Relaxed structures: amorphous SiO2/HfO2 with an oxide layer of 50% Be and 50% Li

Each slab has the added oxide between SiO2 below and HfO2 above. Learned potentials melted, quenched and relaxed it. DFT then relaxed only its middle, for up to 12 steps.

A slab (Be4Hf24Li4O102Si24), relaxed in r2SCAN:
158
Lattice="10.5 0 0 0 10.5 0 0 0 27" pbc="T T F"
O 9.89 1.242 5.117
O 2.17 0.05 5.158
O 4.675 0.869 5.183
O 7.197 1.579 5.36
O 4.207 8.718 5.519
O 5.341 3.475 5.638
Si 0.76 0.581 5.81
Si 3.661 10.243 5.787
Si 5.706 1.906 5.903
O 4.379 6.017 5.897
O 2.787 3.875 5.999
Si 8.631 1.666 6.11
Si 4.265 4.461 6.352
Si 4.683 7.5 6.51
O 0.191 9.733 6.517
O 1.183 1.843 6.735
O 8.65 3.185 6.699
O 0.354 4.46 6.668
O 6.298 7.531 6.771
Si 1.56 3.396 6.947
O 8.454 5.859 7.074
Si 9.352 4.511 7.303
O 8.646 0.603 7.353
O 3.704 10.429 7.413
O 5.608 1.663 7.52
Si 7.62 7.162 7.658
O 8.622 8.437 7.655
Si 9.533 9.768 7.659
O 3.813 7.754 7.865
O 4.452 4.374 7.976
Si 4.726 0.668 8.443
O 2.054 3.38 8.492
O 2.389 5.871 8.841
O 9.582 4.357 8.899
Si 3.191 4.451 8.98
O 10.111 9.947 9.139
O 7.074 6.937 9.173
Si 2.928 7.409 9.16
O 1.642 8.367 9.284
O 5.588 10.11 9.355
O 3.898 1.559 9.505
Li 0.808 5.273 9.823
Si 0.797 9.485 10.13
O 1.782 0.257 10.313
Si 8.86 3.933 10.325
O 7.443 4.69 10.393
O 3.58 4.354 10.518
O 3.789 7.465 10.494
O 8.636 2.398 10.619
Si 7.351 6.294 10.639
Si 3.121 0.933 10.798
Si 5.72 10.291 10.994
O 6.529 1.147 11.243
O 8.795 6.815 11.159
O 1.025 6.42 11.277
O 9.915 4.503 11.395
O 4.17 10.419 11.524
Be 4.707 6.96 11.553
O 0.284 9.051 11.57
O 6.187 6.512 11.741
O 2.811 2.168 11.777
Si 10.097 6.086 11.841
Si 7.963 1.6 11.875
Si 3.64 3.546 11.908
O 6.469 9.148 11.854
Li 2.219 7.555 12.061
O 8.972 0.474 12.284
O 5.112 3.462 12.401
Be 9.596 9.597 12.38
O 2.689 4.336 13.025
O 4.151 6.845 12.966
O 7.477 2.443 13.235
O 8.715 8.718 13.331
O 9.959 6.133 13.445
Si 7.15 9.074 13.375
Be 5.983 2.917 13.454
Be 5.771 6.609 13.515
O 0.436 2.586 13.716
Si 1.651 3.527 14.052
O 6.318 7.927 14.219
O 6.811 10.368 14.286
O 1.743 7.319 14.406
O 5.533 5.433 14.578
Hf 3.47 5.885 14.561
O 0.795 10.058 14.583
Si 0.428 6.364 14.695
O 2.567 2.432 14.846
O 5.566 2.488 14.917
O 1.284 4.932 14.895
Li 9.632 9.074 14.95
Hf 7.498 1.602 15.27
O 4.179 10.072 15.298
Hf 0.449 1.414 15.447
Hf 2.316 9.202 15.518
O 9.224 2.682 15.552
O 9.139 0.257 15.848
O 3.986 7.449 15.765
Hf 3.997 1.499 15.895
O 10.043 6.985 15.866
O 3.684 4.43 15.987
Hf 5.744 8.949 16.136
O 2.128 0.553 16.516
Hf 5.825 4.573 16.483
O 6.536 0.37 16.787
O 7.565 8.518 16.84
O 7.194 3.1 16.871
O 7.252 5.844 16.878
O 0.891 2.994 16.971
O 2.008 8.507 17.309
Hf 9.178 3.394 17.435
Hf 8.798 6.952 17.484
Hf 8.395 10.267 17.642
O 4.15 2.276 17.658
Hf 2.582 3.82 17.658
Hf 3.338 7.065 17.703
O 1.979 5.63 17.807
O 4.84 8.597 17.955
O 9.515 1.562 18.121
O 9.715 5.229 18.085
O 4.701 5.328 18.067
O 9.696 8.791 18.116
Li 1.989 10.237 18.257
O 3.298 0.022 19.718
O 8.549 0.019 19.711
O 3.307 3.515 19.717
O 8.558 3.508 19.713
O 3.3 7.024 19.721
O 8.552 7.019 19.714
O 0.576 0.019 19.912
O 5.826 0.018 19.913
O 0.586 3.516 19.905
O 5.835 3.517 19.905
O 0.578 7.018 19.912
O 5.827 7.019 19.915
Hf 4.714 1.769 20.2
Hf 9.964 1.768 20.197
Hf 4.718 5.266 20.201
Hf 9.969 5.264 20.196
Hf 4.711 8.77 20.206
Hf 9.963 8.769 20.198
Hf 2.047 0.02 21.302
Hf 7.299 0.017 21.298
Hf 2.051 3.516 21.299
Hf 7.303 3.513 21.296
Hf 2.049 7.019 21.303
Hf 7.302 7.016 21.298
O 0.9 1.772 21.727
O 3.342 1.769 21.674
O 6.152 1.77 21.726
O 8.592 1.763 21.671
O 0.905 5.266 21.725
O 3.346 5.267 21.67
O 6.158 5.265 21.726
O 8.597 5.263 21.664
O 0.9 8.769 21.725
O 3.341 8.774 21.678
O 6.153 8.768 21.728
O 8.593 8.768 21.669

A slab (Be4Hf24Li4O102Si24), relaxed in r2SCAN:
158
Lattice="10.5 0 0 0 10.5 0 0 0 28" pbc="T T F"
O 2.688 8.373 5.422
O 8.114 7.74 5.519
O 5.634 8.903 5.461
O 0.233 7.231 5.743
O 8.917 5.226 5.754
O 9.83 2.774 5.966
O 2.514 5.866 6.092
Si 4.132 8.754 6.124
O 1.936 1.716 6.242
O 7.098 3.295 6.17
Si 9.237 6.753 6.182
Si 1.753 7.309 6.269
Si 7.04 8.724 6.266
O 4.581 2.198 6.431
O 4.945 4.82 6.412
Si 8.638 3.799 6.467
O 7.721 10.191 6.485
O 3.812 10.216 6.731
O 10.269 0.332 6.838
Si 0.407 1.832 6.793
Si 5.612 3.394 6.835
Si 3.354 1.25 6.943
Si 3.883 5.871 6.987
O 4.424 7.41 7.012
Si 8.854 0.055 7.597
O 9.16 6.843 7.805
O 6.888 8.104 7.787
O 1.863 7.658 7.889
O 8.757 3.938 8.094
O 0.353 2.418 8.332
O 8.46 1.379 8.447
O 5.71 3.415 8.44
O 3.043 1.366 8.511
O 3.432 5.638 8.542
O 9.001 9.326 8.642
Si 8.254 7.881 8.659
Si 9.342 2.672 8.925
Si 2.546 6.866 9.167
Si 3.575 1.654 10.033
Si 5.489 3.781 10.008
O 7.673 7.335 10.044
O 5.016 0.795 10.173
O 1.29 6.481 10.152
O 3.968 3.242 10.281
O 5.894 5.308 10.365
O 3.292 7.735 10.366
O 9.426 2.539 10.548
O 7.669 0.559 10.95
O 6.425 2.835 10.967
Si 6.929 6.352 11.116
O 2.607 1.096 11.153
Si 6.211 1.225 11.185
Li 2.994 9.779 11.205
Si 2.06 7.216 11.409
Si 9.02 1.239 11.519
O 10.113 0.05 11.638
O 8.132 5.594 11.843
O 1.522 8.663 11.941
O 9.584 7.856 12.129
Be 9.458 6.341 12.162
O 6.075 7.214 12.207
Li 9.047 4.052 12.316
Si 10.475 9.129 12.422
O 0.017 5.273 12.534
O 2.469 6.099 12.456
O 5.841 0.807 12.687
Li 1.955 1.929 12.668
O 8.777 2.051 12.912
Si 1.389 5.229 13.364
O 1.902 3.729 13.706
Si 5.575 7.517 13.726
O 4.984 9.063 13.757
O 0.079 9.523 13.964
Si 5.755 10.497 14.083
O 4.365 6.594 14.231
O 8.651 4.195 14.349
Si 8.5 2.556 14.478
O 1.864 1.309 14.748
O 1.256 6.146 14.7
O 6.788 7.245 14.849
O 7.088 9.976 14.821
Be 2.262 2.791 14.889
O 4.811 0.952 14.998
O 7 2.316 14.982
O 9.588 1.792 15.371
Li 3.275 0.093 15.499
Hf 0.332 0.241 15.485
Be 4.612 5.781 15.465
O 5.705 4.689 15.664
Hf 7.685 5.286 15.722
Hf 5.341 2.652 16.033
O 3.279 3.152 16.051
Hf 2.058 7.22 16.074
Hf 7.492 8.72 16.331
O 1.928 9.26 16.256
O 9.345 9.498 16.502
O 3.764 6.329 16.669
O 8.531 6.846 16.76
O 8.177 3.899 16.974
O 4.023 0.025 17.339
O 0.556 0.717 17.547
O 0.968 6.573 17.466
O 0.857 3.558 17.729
O 5.858 8.062 17.66
O 7.079 10.324 17.662
O 5.082 2.784 17.995
Hf 2.747 3.282 18.032
Hf 2.121 10.088 18.232
Hf 9.514 3.415 18.335
Hf 9.826 7.05 18.439
Hf 9.385 10.291 18.389
Hf 4.699 6.559 18.5
Hf 5.348 9.859 18.499
O 0.529 8.903 18.721
O 5.972 5.171 18.803
O 2.742 1.533 19
O 8.742 1.651 18.973
O 3.303 4.992 18.965
O 9.076 5.226 19.025
O 8.492 8.532 18.987
O 3.527 8.57 18.976
Be 5.423 3.784 19.122
O 4.64 3.368 20.593
O 9.891 3.36 20.595
O 4.646 6.86 20.593
O 9.895 6.863 20.593
O 4.645 10.358 20.596
O 9.894 10.36 20.595
O 2.115 3.361 20.79
O 7.365 3.362 20.789
O 2.121 6.863 20.785
O 7.37 6.863 20.792
O 2.118 10.362 20.79
O 7.368 10.361 20.787
Hf 3.231 1.612 21.079
Hf 8.482 1.612 21.079
Hf 3.234 5.112 21.077
Hf 8.482 5.112 21.078
Hf 3.237 8.613 21.079
Hf 8.487 8.612 21.08
Hf 0.645 3.36 22.179
Hf 5.894 3.362 22.177
Hf 0.652 6.861 22.174
Hf 5.899 6.861 22.179
Hf 0.649 10.359 22.179
Hf 5.902 10.36 22.177
O 4.605 1.617 22.548
O 9.855 5.115 22.549
O 1.795 1.61 22.606
O 7.045 1.61 22.602
O 9.854 1.612 22.552
O 1.796 5.112 22.6
O 4.602 5.115 22.553
O 7.044 5.11 22.603
O 1.802 8.61 22.602
O 4.61 8.611 22.553
O 7.051 8.613 22.604
O 9.861 8.613 22.552

A slab (Be4Hf24Li4O102Si24), relaxed in r2SCAN:
158
Lattice="10.5 0 0 0 10.5 0 0 0 28" pbc="T T F"
O 8.064 9.692 5.369
O 6.904 7.275 5.61
O 8.141 2.042 5.81
O 1.685 6.778 5.88
O 9.667 7.594 5.885
O 1.143 9.414 5.874
O 4.306 6.373 6.007
Si 8.178 8.204 6.074
O 1.596 1.596 6.188
O 2.412 4.269 6.248
Si 8.206 0.493 6.364
Si 0.683 7.931 6.408
Si 2.838 5.842 6.534
O 10.346 3.455 6.563
Si 5.647 7.048 6.663
Si 0.858 0.258 6.756
Si 1.409 3.101 6.821
O 9.749 0.4 6.878
Si 8.802 3.103 6.887
O 8.108 4.556 7.062
O 5.395 8.51 7.392
O 6.993 0.261 7.459
O 7.948 8.412 7.695
O 6.148 6.028 7.811
O 0.767 7.976 8.038
O 2.857 6.079 8.128
Si 6.639 9.309 8.127
O 8.52 2.298 8.284
O 1.36 10.481 8.279
O 1.627 2.932 8.408
Si 7.375 5.182 8.379
Si 0.899 9.18 9.129
O 8.655 5.857 9.202
Li 0.222 2.357 9.339
O 6.852 3.969 9.313
Li 3.161 2.725 9.421
Si 2.84 6.917 9.57
Si 7.887 2.792 9.719
O 6.322 9.125 9.699
O 2.124 8.392 9.888
O 4.372 7.237 10.004
O 4.517 1.769 10.066
O 10.171 9.611 10.105
O 9.344 3.172 10.412
O 6.814 6.652 10.547
O 2.17 5.834 10.551
Si 5.736 7.837 10.56
Si 8.372 6.315 10.747
O 7.093 1.923 10.795
Si 5.521 1.607 11.236
O 9.357 7.489 11.31
Si 9.602 9.087 11.562
O 2.654 3.502 11.663
O 8.406 5.091 11.817
Si 9.502 3.893 11.888
Si 1.979 4.977 11.902
O 5.724 0.182 11.953
O 2.507 0.866 12.132
O 0.407 4.621 12.051
O 5.813 8.216 12.13
O 8.184 9.632 12.132
Si 3.169 2.31 12.648
O 4.824 2.389 12.599
Si 6.605 9.555 12.609
O 0.261 9.65 12.607
O 2.643 8.594 12.747
Si 1.936 10.011 12.846
O 9.306 2.674 12.904
O 2.481 5.815 13.17
Be 2.045 7.3 13.377
O 7.084 1.901 14.207
O 2.793 2.6 14.199
O 6.521 9.521 14.214
Si 8.537 2.59 14.349
O 0.81 7.442 14.31
O 1.823 10.475 14.416
Li 5.454 6.145 14.603
O 8.434 4.132 14.789
O 4.603 4.487 14.761
O 4.532 0.607 15.041
Hf 5.378 2.659 15.048
Hf 0.356 9.231 15.209
O 9.375 1.6 15.343
Be 0.4 6.377 15.384
Si 5.409 9.778 15.413
Li 7.965 0.059 15.453
Hf 2.899 4.267 15.845
O 4.594 8.419 15.774
O 9.465 6.363 15.923
O 9.076 9.068 15.864
Hf 2.599 1.177 15.996
O 1.422 5.626 16.273
O 6.323 6.287 16.3
O 1.392 2.807 16.467
Hf 7.983 5.117 16.471
O 3.924 2.678 16.553
O 6.538 3.278 16.571
O 6.416 10.139 16.614
O 0.796 0.187 16.769
O 1.022 8.21 16.782
Hf 10.073 1.978 17.244
O 3.648 5.572 17.424
Hf 4.907 7.248 17.393
O 3.276 0.082 17.518
Hf 9.499 7.811 17.529
O 8.918 3.633 17.66
O 8.359 1.173 18.082
Hf 1.874 6.291 18.239
O 8.381 6.295 18.2
Hf 1.865 9.581 18.323
Hf 7.104 2.81 18.444
O 3.126 7.952 18.36
Hf 7.012 10.059 18.516
O 8.685 9.119 18.596
O 5.93 8.202 18.838
O 0.758 1.591 18.944
O 5.942 1.25 19.033
O 1.107 4.516 18.955
O 6.399 4.728 18.991
O 0.549 7.856 19.017
Be 1.43 3.004 19.181
Be 7.339 5.927 19.197
O 1.937 2.92 20.632
O 7.192 2.917 20.641
O 1.941 6.416 20.632
O 7.192 6.41 20.637
O 1.937 9.913 20.632
O 7.186 9.919 20.639
O 4.662 2.916 20.826
O 9.912 2.92 20.837
O 4.665 6.416 20.834
O 9.913 6.42 20.829
O 4.66 9.919 20.834
O 9.906 9.916 20.824
Hf 0.522 1.166 21.112
Hf 5.777 1.168 21.123
Hf 0.527 4.67 21.118
Hf 5.779 4.665 21.12
Hf 0.526 8.17 21.114
Hf 5.775 8.167 21.12
Hf 3.189 2.916 22.216
Hf 8.44 2.917 22.227
Hf 3.189 6.415 22.22
Hf 8.442 6.416 22.222
Hf 3.186 9.916 22.219
Hf 8.44 9.915 22.221
O 1.89 1.166 22.585
O 4.331 1.171 22.644
O 7.143 1.17 22.6
O 9.585 1.162 22.64
O 1.891 4.671 22.595
O 4.333 4.662 22.639
O 7.143 4.666 22.598
O 9.587 4.671 22.645
O 1.893 8.168 22.589
O 4.334 8.165 22.645
O 7.146 8.166 22.591
O 9.588 8.169 22.642

A slab (Be4Hf24Li4O102Si24), relaxed in r2SCAN:
158
Lattice="10.5 0 0 0 10.5 0 0 0 28" pbc="T T F"
O 3.106 8.949 5.426
O 0.48 10.253 5.455
O 5.95 8.423 5.577
O 4.925 0.256 5.907
O 8.492 9.428 6.014
Si 4.584 9.181 6.104
Si 1.683 9.349 6.149
O 8.967 1.576 6.155
Si 9.61 0.079 6.333
O 7.892 6.78 6.252
Si 7.364 8.308 6.421
O 0.907 7.991 6.542
O 6.48 2.259 6.67
O 8.209 4.13 6.846
O 10.202 5.732 6.965
Si 5.309 1.259 7.111
Si 8.014 2.541 7.077
Si 8.597 5.654 7.196
O 3.987 2.076 7.479
O 2.145 10.183 7.461
Si 0.682 6.831 7.621
O 4.511 8.769 7.698
O 10.131 0.107 7.891
O 2.105 6.207 7.992
O 7.072 8.589 8.005
O 5.833 0.377 8.373
O 1.533 2.036 8.439
Si 1.116 0.447 8.454
O 8.243 2.182 8.649
Si 5.747 9.278 8.643
Si 3.064 2.583 8.677
O 3.358 4.165 8.745
O 8.265 6.064 8.746
O 0.012 7.313 9.025
Si 2.675 5.5 9.312
Si 9.075 7.037 9.757
O 1.479 10.249 9.86
O 3.698 6.519 10.074
O 5.432 8.616 10.096
Si 8.348 1.992 10.244
O 3.439 2.091 10.198
O 1.353 5.252 10.222
O 8.708 8.527 10.263
O 9.36 0.707 10.434
O 8.985 3.42 10.66
Li 1.204 7.526 10.84
Si 4.846 7.326 10.975
O 9.327 6.138 11.053
Si 9.171 9.772 11.201
O 7.135 1.632 11.262
O 6.049 6.336 11.4
Si 1.5 10.446 11.469
Si 2.953 2.373 11.746
Si 9.041 4.664 11.68
O 1.465 1.538 11.814
Si 1.355 5.022 11.851
O 0.177 9.518 11.855
O 2.492 3.925 12.012
O 2.845 9.91 12.126
O 4.142 7.815 12.336
O 8.053 9.916 12.329
O 10.47 4.357 12.431
O 1.501 6.496 12.414
O 7.806 4.782 12.632
Li 0.031 2.381 12.746
Si 7.405 0.898 12.752
O 3.925 2.075 12.92
Si 6.321 5.508 12.85
O 5.259 4.374 13.029
O 8.745 1.659 13.343
Si 3.417 8.902 13.324
Be 1.09 7.315 13.648
Be 4.335 3.382 13.715
O 6.244 0.762 13.775
O 6.596 6.534 14.033
O 2.031 8.461 14.031
Li 8.9 8.58 14.475
O 4.423 9.325 14.506
O 0.254 2.426 14.581
O 10.402 7.277 14.555
Li 9.116 5.7 14.79
Be 5.864 10.122 14.774
Si 9.162 2.131 14.895
O 7.105 9.001 14.858
O 3.575 3.755 15
Be 6.31 7.661 14.971
O 8.417 3.518 15.168
Hf 1.756 3.034 15.804
O 8.943 1.027 16.045
Hf 0.874 8.407 16.12
O 3.091 1.793 16.408
O 2.617 7.3 16.393
O 9.408 8.947 16.415
O 5.779 7.725 16.465
O 5.672 10.327 16.536
O 8.909 5.641 16.59
O 5.825 5.095 16.72
O 2.174 9.872 16.687
O 6.059 2.594 16.929
Hf 3.99 8.864 16.878
Hf 7.497 9.173 16.91
Hf 4.305 3.725 17.026
Hf 7.621 4.048 16.969
O 2.279 4.54 16.985
O 0.738 2.173 17.409
O 0.605 7.549 17.894
Hf 2.297 0.961 18.133
Hf 9.497 1.186 18.073
Hf 5.642 1.119 18.183
O 8.498 2.812 18.191
Hf 2.272 6.192 18.158
Hf 5.824 6.484 18.206
Hf 9.389 6.496 18.27
O 7.605 7.728 18.279
O 4.082 7.614 18.422
O 7.59 0.079 18.456
O 4.057 10.255 18.546
O 4.041 2.335 18.558
O 4.132 5.101 18.64
O 7.522 5.212 18.725
O 0.556 10.48 18.731
O 0.488 5.236 18.753
O 2.316 1.053 20.32
O 5.817 1.053 20.324
O 9.318 1.054 20.324
O 2.318 6.305 20.329
O 5.817 6.301 20.327
O 9.321 6.305 20.326
O 2.321 3.777 20.519
O 5.82 3.774 20.52
O 9.321 3.778 20.524
O 2.321 9.026 20.522
O 5.821 9.024 20.518
O 9.319 9.026 20.52
Hf 0.57 4.893 20.811
Hf 4.071 4.891 20.809
Hf 7.57 4.89 20.809
Hf 0.569 10.141 20.805
Hf 4.071 10.139 20.804
Hf 7.571 10.14 20.807
Hf 2.32 2.303 21.906
Hf 5.819 2.302 21.91
Hf 9.32 2.302 21.91
Hf 2.319 7.555 21.914
Hf 5.819 7.553 21.91
Hf 9.319 7.554 21.911
O 0.569 1.008 22.277
O 4.069 1.007 22.275
O 7.571 1.006 22.281
O 0.573 3.448 22.334
O 4.07 3.448 22.334
O 7.569 3.448 22.336
O 0.569 6.259 22.285
O 4.071 6.257 22.282
O 7.57 6.258 22.28
O 0.569 8.701 22.334
O 4.071 8.7 22.335
O 7.568 8.699 22.335

A slab (Be4Hf24Li4O102Si24), relaxed in r2SCAN:
158
Lattice="10.5 0 0 0 10.5 0 0 0 27" pbc="T T F"
O 5.563 3.87 5.011
O 8.309 4.967 5.025
O 2.836 3.386 5.245
O 0.028 6.51 5.284
O 0.514 9.245 5.4
O 0.252 3.848 5.508
O 1.137 1.319 5.703
Si 7.028 4.199 5.713
Si 9.777 5.136 5.747
O 6.629 0.207 5.905
O 9.182 0.542 5.924
O 7.637 2.713 5.921
Si 4.324 3.213 5.887
O 4.456 1.588 6.016
Si 1.472 2.885 5.981
Si 0.607 7.782 6.115
O 4.326 9.26 6.064
Si 0.201 0.11 6.236
Si 7.81 1.194 6.421
O 2.194 7.564 6.433
Si 5.103 0.162 6.457
O 6.644 5.121 7.008
Si 3.623 8.075 7.003
O 4.559 6.758 7.217
O 4.365 4.037 7.31
O 9.522 5.233 7.334
O 10.154 7.907 7.438
O 1.792 2.909 7.573
Si 5.218 5.362 7.776
O 0.399 10.289 7.857
O 7.838 1.337 8.023
O 5.194 0.178 8.065
O 3.38 8.829 8.429
Li 8.063 4.904 8.512
Li 10.295 6.188 8.699
Si 10.381 8.952 8.67
Si 1.185 2.602 9.029
O 10.167 2.119 9.056
Si 4.69 9.65 9.205
Si 8.552 1.888 9.36
O 5.219 5.407 9.354
O 8.945 9.086 9.412
O 0.991 8.271 9.579
O 6.249 9.284 9.72
O 8.092 3.365 9.861
O 2.692 6.23 10.027
O 2.062 2.819 10.248
Si 7.708 9.691 10.34
O 3.803 10.397 10.292
O 8.114 0.787 10.434
Si 4.255 6.032 10.538
Si 1.547 7.214 10.704
O 0.205 6.266 10.913
O 4.799 7.43 11.018
O 7.663 5.602 11.07
Li 3.444 3.106 11.429
Si 8.049 4.08 11.398
O 4.341 4.904 11.73
Si 4.058 0.144 11.863
O 4.791 1.631 11.903
O 7.78 9.232 11.877
O 9.57 4.185 12.029
O 2.039 7.976 11.994
O 7.064 3.248 12.356
Si 10.205 5.654 12.411
Be 4.557 7.982 12.429
Be 7.589 6.296 12.483
O 2.653 0.417 12.612
O 4.864 9.467 12.551
O 9.029 6.583 13.126
Si 4.898 5.425 13.26
O 1.008 5.69 13.346
O 6.377 5.995 13.299
O 9.462 0.11 13.372
Si 7.961 9.953 13.355
Hf 5.779 2.218 13.453
O 3.99 6.785 13.491
O 6.918 0.648 13.712
Hf 1.958 7.392 13.973
O 4.667 4.02 14.094
Si 2.784 0.305 14.244
O 7.873 8.701 14.395
Be 9.207 7.649 14.484
O 0.223 8.212 14.508
O 3.088 9.223 14.575
Si 10.172 0.745 14.696
O 3.913 1.491 14.653
O 1.304 0.709 14.761
O 9.817 2.289 14.9
O 2.25 6.992 15.962
O 9.601 10.325 15.953
O 8.983 7.399 16.141
Hf 3.916 3.225 16.225
O 2.07 4.107 16.159
O 9.147 4.661 16.235
O 5.518 7.075 16.15
O 5.532 9.684 16.166
Hf 0.129 3.415 16.37
Hf 7.101 8.292 16.409
O 5.781 3.945 16.481
Hf 3.795 8.478 16.608
Hf 0.406 8.57 16.628
O 2.082 9.505 16.869
Be 6.963 3.296 17.304
O 4.076 1.675 17.358
O 7.246 1.773 17.433
O 10.467 1.933 17.618
Hf 2.109 5.721 17.718
Hf 5.578 5.734 17.746
Hf 9.094 5.904 17.75
Hf 5.604 0.427 17.757
Hf 9.073 0.611 17.819
O 0.417 6.955 17.85
O 7.272 6.924 17.946
Li 2.436 0.468 18.013
O 3.802 6.904 17.994
O 7.374 9.665 18.035
O 3.808 4.389 18.061
O 0.37 4.504 18.207
O 7.374 4.414 18.277
O 4.128 9.598 18.277
O 10.362 9.595 18.256
O 2.076 0.344 19.867
O 5.581 0.341 19.866
O 9.079 0.345 19.868
O 2.085 5.594 19.881
O 5.584 5.593 19.881
O 9.086 5.598 19.887
O 2.08 3.067 20.072
O 5.583 3.066 20.069
O 9.082 3.071 20.075
O 2.084 8.314 20.064
O 5.583 8.312 20.065
O 9.084 8.317 20.073
Hf 0.334 9.432 20.349
Hf 3.833 9.431 20.347
Hf 0.333 4.185 20.368
Hf 3.832 4.182 20.361
Hf 7.332 4.184 20.366
Hf 7.332 9.43 20.351
Hf 2.079 1.592 21.455
Hf 5.581 1.592 21.454
Hf 9.079 1.592 21.456
Hf 2.086 6.848 21.462
Hf 5.583 6.846 21.463
Hf 9.085 6.849 21.469
O 0.328 0.297 21.824
O 3.831 0.299 21.819
O 7.329 0.298 21.823
O 0.341 5.551 21.844
O 3.836 5.551 21.835
O 7.333 5.551 21.841
O 0.33 2.739 21.89
O 3.83 2.74 21.884
O 7.329 2.739 21.888
O 0.337 7.995 21.883
O 3.834 7.996 21.883
O 7.332 7.994 21.884

A slab (Be4Hf24Li4O102Si24), relaxed in r2SCAN:
158
Lattice="10.5 0 0 0 10.5 0 0 0 28" pbc="T T F"
O 8.124 0.929 5.446
O 9.106 3.44 5.647
O 7.974 6.078 5.59
O 0.269 1.223 5.718
O 7.489 8.835 5.663
O 5.513 0.102 5.759
Si 9.298 1.867 6.084
Si 7.098 10.354 6.108
O 2.879 0.58 6.258
Si 7.268 7.373 6.344
O 4.642 2.486 6.351
Si 8.251 4.642 6.369
O 5.643 7.14 6.383
O 1.047 9.253 6.523
Si 1.318 0.357 6.639
Si 4.408 0.924 6.643
O 6.774 4.021 6.568
O 4.247 4.987 6.605
O 2.831 7.26 6.702
Si 5.257 3.793 7.037
Si 4.265 6.544 7.026
Si 1.547 7.996 7.429
O 7.22 0.104 7.72
O 9.171 1.807 7.704
O 0.276 7.023 7.712
O 9.016 5.047 7.758
O 8.074 7.434 7.777
O 4.71 0.629 8.233
O 1.049 0.831 8.176
Si 9.333 6.546 8.332
O 5.75 8.758 8.536
O 5.366 3.629 8.65
O 4.401 6.579 8.647
O 2.059 8.61 8.836
Si 6.03 10.327 8.773
Si 10.263 1.562 8.857
O 0.301 3.017 9.158
O 2.837 3.448 9.21
Si 5.114 7.676 9.585
Si 4.314 3.687 9.89
O 9.427 6.485 9.948
O 9.756 0.721 10.119
Si 1.481 3.484 10.105
O 6.468 0.106 10.297
Si 2.457 8.902 10.359
O 8.744 3.962 10.494
O 3.973 8.339 10.543
O 6.261 7.124 10.615
O 0.883 4.881 10.664
O 4.112 5.056 10.822
O 2.471 10.468 10.758
Si 9.76 5.137 10.852
O 4.756 2.582 10.964
O 1.667 2.454 11.341
O 1.426 8.135 11.372
Be 8.089 3.208 11.594
Si 9.607 0.643 11.717
Si 6.835 10.273 11.843
Si 2.023 0.988 11.94
O 8.469 9.99 11.968
Si 6.237 7.385 12.235
O 8.975 2.042 12.276
Si 3.901 5.471 12.376
O 9.528 5.492 12.422
O 6.082 8.977 12.422
O 0.539 0.414 12.459
Li 9.339 7.449 12.543
O 7.041 3.777 12.582
O 6.349 0.956 12.796
O 2.52 6.232 12.77
Hf 4.849 2.363 12.914
O 4.997 6.575 12.856
Si 1.739 7.652 12.899
O 3.187 1.234 13.033
O 7.523 6.971 13.127
O 4.043 4.202 13.357
O 2.477 8.906 13.646
Hf 8.019 5.022 13.722
Be 8.921 2.099 13.835
O 0.387 7.372 13.783
O 8.757 0.806 14.583
O 9.011 3.402 14.611
Li 6.779 0.805 14.664
O 5.707 2.404 14.85
O 6.436 5.09 15.079
Li 3.827 5.629 15.181
O 2.447 7.037 15.618
Li 7.369 7.201 15.574
Hf 2.21 9.037 15.584
Si 5.917 3.721 15.74
O 8.986 5.766 15.729
Hf 0.468 6.461 15.662
O 8.142 8.852 16.098
Hf 9.306 10.47 16.198
O 0.957 0.167 16.329
O 4.457 4.11 16.42
O 0.76 4.43 16.377
O 0.251 8.358 16.442
O 3.811 9.815 16.386
Hf 9.374 3.737 16.592
O 7.123 3.283 16.848
O 7.505 0.512 17.171
O 9.868 1.917 17.298
O 6.534 7.213 17.41
Be 6.741 1.796 17.453
Be 1.375 4.948 17.722
O 0.99 6.397 17.76
O 5.249 1.766 17.937
Hf 7.435 8.944 17.95
Hf 4.036 0.12 18.133
O 2.672 1.779 18.117
Hf 0.886 0.934 18.194
Hf 4.063 3.445 18.228
Hf 7.38 5.7 18.314
O 9.04 4.55 18.476
Hf 0.157 7.965 18.492
O 9.553 9.831 18.522
O 8.8 7.365 18.585
O 2.338 4.351 18.703
O 5.658 9.616 18.745
O 2.047 9.704 18.701
O 5.711 4.587 18.787
O 0.455 0.675 20.368
O 3.955 0.682 20.364
O 7.455 0.682 20.367
O 0.459 5.925 20.372
O 3.956 5.933 20.369
O 7.455 5.934 20.372
O 0.457 3.399 20.562
O 3.956 3.407 20.565
O 7.459 3.408 20.56
O 0.456 8.649 20.553
O 3.957 8.655 20.567
O 7.455 8.656 20.565
Hf 2.204 9.769 20.846
Hf 9.206 9.771 20.847
Hf 2.206 4.52 20.854
Hf 5.707 4.524 20.85
Hf 9.209 4.522 20.853
Hf 5.705 9.772 20.852
Hf 7.456 1.938 21.949
Hf 0.455 1.931 21.953
Hf 3.955 1.934 21.95
Hf 0.456 7.186 21.951
Hf 3.955 7.184 21.956
Hf 7.455 7.188 21.956
O 2.204 0.639 22.318
O 5.703 0.644 22.321
O 9.204 0.641 22.32
O 2.208 5.892 22.326
O 5.704 5.893 22.324
O 9.206 5.893 22.325
O 2.204 3.081 22.383
O 5.708 3.084 22.375
O 9.206 3.083 22.38
O 2.2 8.334 22.377
O 5.706 8.335 22.384
O 9.209 8.336 22.376
